Relaxed structures: Pm-3m FeRh(100) on F-43m CdTe(100)

5 cells of FeRh(100) on 2 of CdTe(100), with [02-1] along [001]; the film is strained by −2.2% and −2.2% in the plane and +2.4% along its normal. The learned potential PET-MAD placed the film on the substrate, for up to three pairs of terminations. DFT then relaxed up to 6 Å on each side of the interface, with the rest of the substrate held and the rest of the film rigid, and the same atoms of each slab alone.

The interface (14 Cd, 20 Fe, 20 Rh and 14 Te atoms), relaxed in r2SCAN+rVV10:
68
Lattice="4.6152 4.6152 0 -4.6152 4.6152 0 0 0 46.08" pbc="T T F"
Te -0.323 2.311 6.996
Cd 2.305 2.304 6.96
Te 0.319 6.923 6.992
Cd 0 0.001 8.672
Cd 0 4.618 8.676
Te -2.309 4.63 10.322
Te 2.308 4.602 10.322
Cd -2.308 2.308 11.947
Cd 2.308 2.308 11.947
Te 0 2.308 13.579
Te 0 6.923 13.579
Cd 0 0 15.211
Cd 0 4.615 15.211
Te -2.308 4.615 16.843
Te 2.308 4.615 16.843
Cd -2.308 2.308 18.474
Cd 2.308 2.308 18.474
Te 0 2.308 20.106
Te 0 6.923 20.106
Cd 0 0 21.738
Cd 0 4.615 21.738
Te 2.306 4.268 23.355
Te -2.302 4.954 23.358
Cd 2.251 6.918 24.059
Cd 2.385 3.875 26.273
Cd -2.394 5.357 26.309
Te -0.469 2.148 26.358
Te 0.574 7.162 26.486
Fe -1.935 3.553 28.32
Fe 4.437 4.706 28.308
Fe 1.919 5.588 28.333
Fe 1.052 2.876 28.386
Fe -1.098 6.382 28.401
Rh -0.95 1.859 30.02
Rh 2.76 3.72 30.007
Rh -0.033 4.623 29.958
Rh -2.825 5.522 29.963
Rh 0.883 7.405 29.988
Fe 0.894 2.781 31.477
Fe -1.879 3.708 31.481
Fe 4.588 4.622 31.508
Fe 1.795 5.557 31.475
Fe -0.966 6.455 31.474
Rh -0.96 1.859 33.037
Rh 2.734 3.702 33.033
Rh -0.036 4.624 33.035
Rh -2.805 5.55 33.036
Rh 0.883 7.392 33.036
Fe 0.887 2.779 34.574
Fe -1.882 3.702 34.574
Fe 4.579 4.625 34.574
Fe 1.81 5.548 34.574
Fe -0.959 6.471 34.574
Rh -0.959 1.856 36.102
Rh 2.733 3.702 36.102
Rh -0.036 4.625 36.102
Rh -2.805 5.548 36.102
Rh 0.887 7.394 36.102
Fe 0.887 2.779 37.63
Fe -1.882 3.702 37.63
Fe 4.579 4.625 37.63
Fe 1.81 5.548 37.63
Fe -0.959 6.471 37.63
Rh -0.959 1.856 39.158
Rh 2.733 3.702 39.158
Rh -0.036 4.625 39.158
Rh -2.805 5.548 39.158
Rh 0.887 7.394 39.158

The strained slab of Pm-3m FeRh(100) alone (20 Fe and 20 Rh atoms), relaxed in r2SCAN+rVV10:
40
Lattice="4.6152 4.6152 0 -4.6152 4.6152 0 0 0 24" pbc="T T F"
Fe 0.886 2.781 6.65
Fe -1.883 3.705 6.65
Fe 4.578 4.628 6.65
Fe 1.809 5.551 6.65
Fe -0.96 6.474 6.65
Rh -0.96 1.859 8.151
Rh 2.732 3.705 8.151
Rh -0.037 4.628 8.151
Rh -2.806 5.551 8.151
Rh 0.886 7.397 8.151
Fe 0.886 2.781 9.691
Fe -1.883 3.705 9.691
Fe 4.578 4.628 9.691
Fe 1.809 5.551 9.691
Fe -0.96 6.474 9.691
Rh -0.96 1.859 11.221
Rh 2.732 3.705 11.221
Rh -0.037 4.628 11.221
Rh -2.806 5.551 11.221
Rh 0.886 7.397 11.221
Fe 0.886 2.781 12.764
Fe -1.883 3.705 12.764
Fe 4.578 4.628 12.764
Fe 1.809 5.551 12.764
Fe -0.96 6.474 12.764
Rh -0.96 1.859 14.292
Rh 2.732 3.705 14.292
Rh -0.037 4.628 14.292
Rh -2.806 5.551 14.292
Rh 0.886 7.397 14.292
Fe 0.886 2.781 15.82
Fe -1.883 3.705 15.82
Fe 4.578 4.628 15.82
Fe 1.809 5.551 15.82
Fe -0.96 6.474 15.82
Rh -0.96 1.859 17.349
Rh 2.732 3.705 17.349
Rh -0.037 4.628 17.349
Rh -2.806 5.551 17.349
Rh 0.886 7.397 17.349

The interface (14 Cd, 20 Fe, 20 Rh and 14 Te atoms), relaxed in r2SCAN+rVV10:
68
Lattice="4.6152 4.6152 0 -4.6152 4.6152 0 0 0 48" pbc="T T F"
Te -0.024 2.299 7.073
Cd 0.002 0.595 9.143
Cd 0.013 4.02 9.134
Te -2.304 4.622 10.657
Te 2.309 4.622 10.669
Cd -2.283 6.926 12.313
Cd 2.286 6.935 12.315
Te 0 2.308 13.935
Te 0 6.923 13.935
Cd 0 0 15.567
Cd 0 4.615 15.567
Te -2.308 4.615 17.198
Te 2.308 4.615 17.198
Cd -2.308 2.308 18.83
Cd 2.308 2.308 18.83
Te 0 2.308 20.462
Te 0 6.923 20.462
Cd 0 0 22.094
Cd 0 4.615 22.094
Te -2.308 4.615 23.725
Te 2.308 4.615 23.725
Cd 2.176 6.959 25.35
Cd -2.164 6.886 25.351
Te 0.005 2.313 26.805
Te 0.006 6.925 27.145
Cd 0.85 4.384 28.524
Cd 3.778 4.856 28.522
Te -2.302 4.626 29.422
Fe 1.321 2.142 30.788
Fe -1.313 2.493 30.788
Fe 2.316 4.629 30.786
Fe -0.223 5.643 30.847
Fe 0.24 8.225 30.85
Rh -2.296 4.627 32.317
Rh -0.451 0.928 32.45
Rh 0.467 3.71 32.448
Rh 1.409 6.476 32.455
Rh -1.395 7.391 32.453
Fe 1.394 1.825 33.928
Fe -1.38 2.812 33.928
Fe 2.315 4.625 33.945
Fe -0.481 5.546 33.932
Fe 0.496 8.321 33.929
Rh -0.455 0.938 35.481
Rh 0.47 3.698 35.481
Rh -2.301 4.626 35.48
Rh 1.389 6.471 35.482
Rh -1.374 7.397 35.482
Fe 1.392 1.857 37.018
Fe -1.377 2.78 37.018
Fe 2.315 4.626 37.018
Fe -0.454 5.549 37.018
Fe 0.469 8.318 37.018
Rh -0.454 0.934 38.547
Rh 0.469 3.703 38.547
Rh -2.3 4.626 38.547
Rh 1.392 6.472 38.547
Rh -1.377 7.395 38.547
Fe 1.392 1.857 40.075
Fe -1.377 2.78 40.075
Fe 2.315 4.626 40.075
Fe -0.454 5.549 40.075
Fe 0.469 8.318 40.075
Rh -0.454 0.934 41.603
Rh 0.469 3.703 41.603
Rh -2.3 4.626 41.603
Rh 1.392 6.472 41.603
Rh -1.377 7.395 41.603

The interface (14 Cd, 20 Fe, 20 Rh and 14 Te atoms), relaxed in r2SCAN+rVV10:
68
Lattice="4.6152 4.6152 0 -4.6152 4.6152 0 0 0 46.08" pbc="T T F"
Te -0.323 2.311 7.109
Cd 2.305 2.304 7.073
Te 0.319 6.923 7.105
Cd 0 0.001 8.785
Cd 0 4.618 8.789
Te -2.309 4.63 10.436
Te 2.308 4.602 10.435
Cd -2.308 2.308 12.061
Cd 2.308 2.308 12.061
Te 0 2.308 13.692
Te 0 6.923 13.692
Cd 0 0 15.324
Cd 0 4.615 15.324
Te -2.308 4.615 16.956
Te 2.308 4.615 16.956
Cd -2.308 2.308 18.587
Cd 2.308 2.308 18.587
Te 0 2.308 20.219
Te 0 6.923 20.219
Cd 0 0 21.851
Cd 0 4.615 21.851
Te 2.259 4.323 23.469
Te -2.246 4.98 23.479
Cd -2.314 2.35 24.288
Te -0.091 1.814 26.074
Cd 1.791 4.15 26.373
Cd -1.301 4.782 26.365
Te 0.172 7.553 26.478
Rh 3.697 4.94 28.211
Rh -1.856 6.786 28.202
Rh -0.066 3.072 28.332
Rh 0.85 5.828 28.325
Rh -2.864 3.942 28.384
Fe 0.906 1.237 29.733
Fe -1.899 2.123 29.744
Fe 1.818 3.977 29.712
Fe -1.003 4.944 29.735
Fe -0.117 7.683 29.781
Rh -0.055 3.084 31.305
Rh -2.828 3.99 31.325
Rh 3.637 4.918 31.305
Rh 0.864 5.831 31.309
Rh -1.919 6.763 31.348
Fe 0.851 1.223 32.833
Fe -1.905 2.147 32.824
Fe 1.788 4 32.832
Fe -0.98 4.911 32.827
Fe -0.052 7.685 32.829
Rh -0.059 3.07 34.376
Rh -2.829 3.993 34.376
Rh 3.633 4.916 34.376
Rh 0.864 5.839 34.376
Rh -1.905 6.762 34.376
Fe 0.864 1.224 35.904
Fe -1.905 2.147 35.904
Fe 1.787 3.993 35.904
Fe -0.983 4.916 35.904
Fe -0.059 7.685 35.904
Rh -0.059 3.07 37.432
Rh -2.829 3.993 37.432
Rh 3.633 4.916 37.432
Rh 0.864 5.839 37.432
Rh -1.905 6.762 37.432
Fe 0.864 1.224 38.96
Fe -1.905 2.147 38.96
Fe 1.787 3.993 38.96
Fe -0.983 4.916 38.96
Fe -0.059 7.685 38.96

The strained slab of Pm-3m FeRh(100) alone (20 Fe and 20 Rh atoms), relaxed in r2SCAN+rVV10:
40
Lattice="4.6152 4.6152 0 -4.6152 4.6152 0 0 0 24" pbc="T T F"
Rh -0.085 3.06 6.752
Rh -2.854 3.983 6.752
Rh 3.607 4.906 6.752
Rh 0.838 5.829 6.752
Rh -1.931 6.752 6.752
Fe 0.838 1.214 8.105
Fe -1.931 2.137 8.105
Fe 1.761 3.983 8.105
Fe -1.008 4.906 8.105
Fe -0.085 7.675 8.105
Rh -0.085 3.06 9.705
Rh -2.854 3.983 9.705
Rh 3.607 4.906 9.705
Rh 0.838 5.829 9.705
Rh -1.931 6.752 9.705
Fe 0.838 1.214 11.21
Fe -1.931 2.137 11.21
Fe 1.761 3.983 11.21
Fe -1.008 4.906 11.21
Fe -0.085 7.675 11.21
Rh -0.085 3.06 12.764
Rh -2.854 3.983 12.764
Rh 3.607 4.906 12.764
Rh 0.838 5.829 12.764
Rh -1.931 6.752 12.764
Fe 0.838 1.214 14.292
Fe -1.931 2.137 14.292
Fe 1.761 3.983 14.292
Fe -1.008 4.906 14.292
Fe -0.085 7.675 14.292
Rh -0.085 3.06 15.82
Rh -2.854 3.983 15.82
Rh 3.607 4.906 15.82
Rh 0.838 5.829 15.82
Rh -1.931 6.752 15.82
Fe 0.838 1.214 17.349
Fe -1.931 2.137 17.349
Fe 1.761 3.983 17.349
Fe -1.008 4.906 17.349
Fe -0.085 7.675 17.349
